Relaxed crystal structures

Rb2Mn3O4 (Ibam), relaxed in r2SCAN:
{"group": "Ibam", "cell": {"a": 4.969, "b": 9.509, "c": 12.212}, "sites": [["Rb", "8j", 0.2518, 0.1223, 0], ["Mn", "4b", 0.5, 0, 0.25], ["Mn", "8g", 0, 0.1915, 0.25], ["O", "16k", 0.1945, 0.3537, 0.1572]]}

InV2Cl6 (P-31m), relaxed in r2SCAN:
{"group": "P-31m", "cell": {"a": 6.377, "c": 6.709}, "sites": [["In", "1a", 0, 0, 0], ["V", "2d", "1/3", "2/3", 0.5], ["Cl", "6k", 0.377, 0, 0.2936]]}
